Relaxed structures: P63/mmc Be(10-11) on I-42d ZnCN2(110)

7 cells of Be(10-11) on 2 of ZnCN2(110), with [1-10-1] along [001]; the film is strained by +4.1% and −0.3% in the plane and −0.5% along its normal. The learned potential PET-MAD placed the film on the substrate, for up to three pairs of terminations. DFT then relaxed up to 6 Å on each side of the interface, with the rest of the substrate held and the rest of the film rigid, and the same atoms of each slab alone.

The interface (Be84C24N48Zn24), relaxed in r2SCAN+rVV10:
180
Lattice="5.4492 0 0 0 12.2934 0 0 0 40.32" pbc="T T F"
N 3.701 1.43 6.513
N 0.976 7.576 6.513
C 4.797 1.826 6.741
C 2.072 7.973 6.741
N 0.507 2.255 6.948
N 3.232 8.402 6.948
Zn 0.602 4.112 7.329
N 4.515 5.273 7.264
Zn 3.327 10.259 7.329
N 1.791 11.42 7.264
Zn 2.042 1.153 7.388
Zn 4.766 7.299 7.388
C 3.394 4.938 7.618
C 0.67 11.084 7.618
N 2.289 4.678 8.054
N 5.013 10.825 8.054
N 2.243 1.418 9.443
N 4.968 7.565 9.443
C 3.361 1.137 9.838
C 0.636 7.284 9.838
Zn 2.045 4.971 10.038
Zn 4.769 11.118 10.038
N 4.482 0.795 10.192
N 1.757 6.941 10.192
N 0.428 3.847 10.287
N 3.153 9.993 10.287
Zn 0.665 1.841 10.531
Zn 3.389 7.987 10.531
C 4.77 4.223 10.648
C 2.046 10.37 10.648
N 3.667 4.548 11.05
N 0.943 10.694 11.05
N 0.929 1.615 12.518
N 3.653 7.761 12.518
C 2.043 1.948 12.903
C 4.768 8.095 12.903
Zn 3.406 4.331 13.036
Zn 0.681 10.477 13.036
N 3.158 2.333 13.237
N 0.433 8.48 13.237
N 1.796 5.407 13.393
N 4.52 11.553 13.393
Zn 4.768 1.258 13.594
Zn 2.043 7.404 13.594
C 0.681 5.022 13.727
C 3.406 11.168 13.727
N 5.016 4.688 14.112
N 2.291 10.835 14.112
N 5.016 1.459 15.592
N 2.291 7.606 15.592
C 0.681 1.125 15.977
C 3.406 7.272 15.977
Zn 4.768 4.889 16.109
Zn 2.043 11.036 16.109
N 1.796 0.74 16.311
N 4.52 6.887 16.311
N 3.158 3.813 16.466
N 0.433 9.96 16.466
Zn 3.406 1.816 16.668
Zn 0.681 7.963 16.668
C 2.043 4.198 16.8
C 4.768 10.345 16.8
N 0.929 4.532 17.185
N 3.653 10.679 17.185
N 3.652 1.607 18.694
N 0.929 7.767 18.675
C 2.056 8.082 19.031
C 4.777 1.912 19.073
Zn 3.344 10.464 19.142
Zn 0.71 4.271 19.162
N 3.182 8.461 19.324
N 0.448 2.279 19.402
N 4.59 5.395 19.54
N 1.755 11.56 19.547
Zn 2.077 1.261 19.838
C 3.475 4.97 19.811
Zn 4.772 7.397 19.758
C 0.627 11.214 19.856
N 2.369 4.583 20.157
N 4.939 10.92 20.207
N 5.018 7.589 21.777
N 2.35 1.316 21.861
Zn 2.108 4.825 22.136
C 0.698 7.201 22.065
Zn 4.548 10.736 22.122
N 2.843 9.735 22.199
N 0.514 3.617 22.342
N 1.827 6.793 22.304
C 3.24 0.743 22.467
C 4.867 4.044 22.667
C 1.78 10.094 22.654
Zn 3.421 7.89 22.981
N 4.094 0.154 23.126
N 3.801 4.43 23.131
N 0.709 10.401 23.192
Zn 1.163 2.015 23.402
Be 4.5 0.389 24.743
Be 3.561 4.242 24.846
Be 0.791 10.652 24.859
Be 2.895 2.177 25.202
Be 1.418 3.833 25.173
Be 5.409 5.571 25.188
Be 3.855 7.226 25.186
Be 2.385 8.86 25.187
Be 1.271 0.62 25.394
Be 5.18 2.337 25.429
Be 2.009 5.906 25.417
Be 0.521 7.565 25.507
Be 4.415 9.272 25.465
Be 2.851 11.005 25.536
Be 4.708 11.095 26.577
Be 3.074 0.573 26.656
Be 5.374 4.064 26.714
Be 3.865 5.738 26.705
Be 0.807 9.318 26.672
Be 1.48 2.297 26.809
Be 2.328 7.504 26.805
Be 5.272 0.865 27.077
Be 2.172 4.339 27.139
Be 1.374 11.418 27.087
Be 3.692 2.632 27.151
Be 0.611 6.08 27.183
Be 4.492 7.855 27.153
Be 2.986 9.57 27.168
Be 0.038 2.577 28.44
Be 3.949 4.333 28.444
Be 2.406 6.063 28.439
Be 0.845 7.841 28.427
Be 4.75 9.595 28.416
Be 3.181 11.365 28.373
Be 1.608 0.821 28.455
Be 5.367 11.687 28.737
Be 3.806 1.128 28.773
Be 2.229 2.889 28.815
Be 0.691 4.637 28.821
Be 4.576 6.407 28.815
Be 3.038 8.149 28.817
Be 1.477 9.93 28.776
Be 0.137 1.094 30.133
Be 4.029 2.85 30.133
Be 2.472 4.606 30.133
Be 0.915 6.363 30.133
Be 4.807 8.119 30.133
Be 3.25 9.875 30.133
Be 1.693 11.631 30.133
Be 2.329 1.425 30.468
Be 0.772 3.181 30.468
Be 4.664 4.938 30.468
Be 3.107 6.694 30.468
Be 1.55 8.45 30.468
Be 5.443 10.206 30.468
Be 3.886 11.962 30.468
Be 4.105 1.383 31.812
Be 2.548 3.139 31.812
Be 0.991 4.895 31.812
Be 4.883 6.651 31.812
Be 3.326 8.408 31.812
Be 1.769 10.164 31.812
Be 0.212 11.92 31.812
Be 0.854 1.721 32.195
Be 4.747 3.477 32.195
Be 3.19 5.233 32.195
Be 1.633 6.989 32.195
Be 0.076 8.745 32.195
Be 3.968 10.502 32.195
Be 2.411 12.258 32.195
Be 2.643 1.674 33.559
Be 1.087 3.43 33.559
Be 4.979 5.186 33.559
Be 3.422 6.942 33.559
Be 1.865 8.698 33.559
Be 0.308 10.455 33.559
Be 4.2 12.211 33.559
Be 0.897 0.239 33.816
Be 4.79 1.995 33.816
Be 3.233 3.751 33.816
Be 1.676 5.507 33.816
Be 0.119 7.263 33.816
Be 4.011 9.019 33.816
Be 2.454 10.776 33.816

The strained slab of P63/mmc Be(10-11) alone (Be84), relaxed in r2SCAN+rVV10:
84
Lattice="5.4492 0 0 0 12.2934 0 0 0 22.4" pbc="T T F"
Be 4.587 0.245 6.835
Be 3.03 2.002 6.835
Be 1.473 3.758 6.835
Be 5.365 5.514 6.835
Be 3.809 7.27 6.835
Be 2.252 9.026 6.835
Be 0.695 10.783 6.835
Be 1.274 0.559 7.096
Be 5.167 2.315 7.096
Be 3.61 4.071 7.096
Be 2.053 5.827 7.096
Be 0.496 7.584 7.096
Be 4.388 9.34 7.096
Be 2.831 11.096 7.096
Be 3.073 0.515 8.446
Be 1.516 2.271 8.446
Be 5.409 4.027 8.446
Be 3.852 5.784 8.446
Be 2.295 7.54 8.446
Be 0.738 9.296 8.446
Be 4.63 11.052 8.446
Be 5.266 0.841 8.853
Be 3.709 2.597 8.853
Be 2.152 4.353 8.853
Be 0.596 6.109 8.853
Be 4.488 7.865 8.853
Be 2.931 9.621 8.853
Be 1.374 11.378 8.853
Be 1.597 0.806 10.172
Be 0.04 2.562 10.172
Be 3.932 4.319 10.172
Be 2.376 6.075 10.172
Be 0.819 7.831 10.172
Be 4.711 9.587 10.172
Be 3.154 11.343 10.172
Be 3.788 1.128 10.528
Be 2.232 2.884 10.528
Be 0.674 4.64 10.528
Be 4.567 6.396 10.528
Be 3.01 8.152 10.528
Be 1.453 9.909 10.528
Be 5.345 11.665 10.528
Be 0.114 1.081 11.875
Be 4.006 2.837 11.875
Be 2.449 4.593 11.875
Be 0.892 6.349 11.875
Be 4.784 8.105 11.875
Be 3.228 9.862 11.875
Be 1.671 11.618 11.875
Be 2.306 1.412 12.21
Be 0.749 3.168 12.21
Be 4.641 4.924 12.21
Be 3.084 6.68 12.21
Be 1.528 8.437 12.21
Be 5.42 10.193 12.21
Be 3.863 11.949 12.21
Be 4.082 1.369 13.554
Be 2.525 3.126 13.554
Be 0.968 4.882 13.554
Be 4.861 6.638 13.554
Be 3.304 8.394 13.554
Be 1.747 10.15 13.554
Be 0.19 11.907 13.554
Be 0.832 1.707 13.937
Be 4.724 3.463 13.937
Be 3.167 5.22 13.937
Be 1.61 6.976 13.937
Be 0.053 8.732 13.937
Be 3.946 10.488 13.937
Be 2.389 12.244 13.937
Be 2.621 1.66 15.301
Be 1.064 3.417 15.301
Be 4.956 5.173 15.301
Be 3.399 6.929 15.301
Be 1.842 8.685 15.301
Be 0.285 10.441 15.301
Be 4.178 12.197 15.301
Be 0.874 0.225 15.557
Be 4.767 1.981 15.557
Be 3.21 3.737 15.557
Be 1.653 5.494 15.557
Be 0.096 7.25 15.557
Be 3.988 9.006 15.557
Be 2.431 10.762 15.557
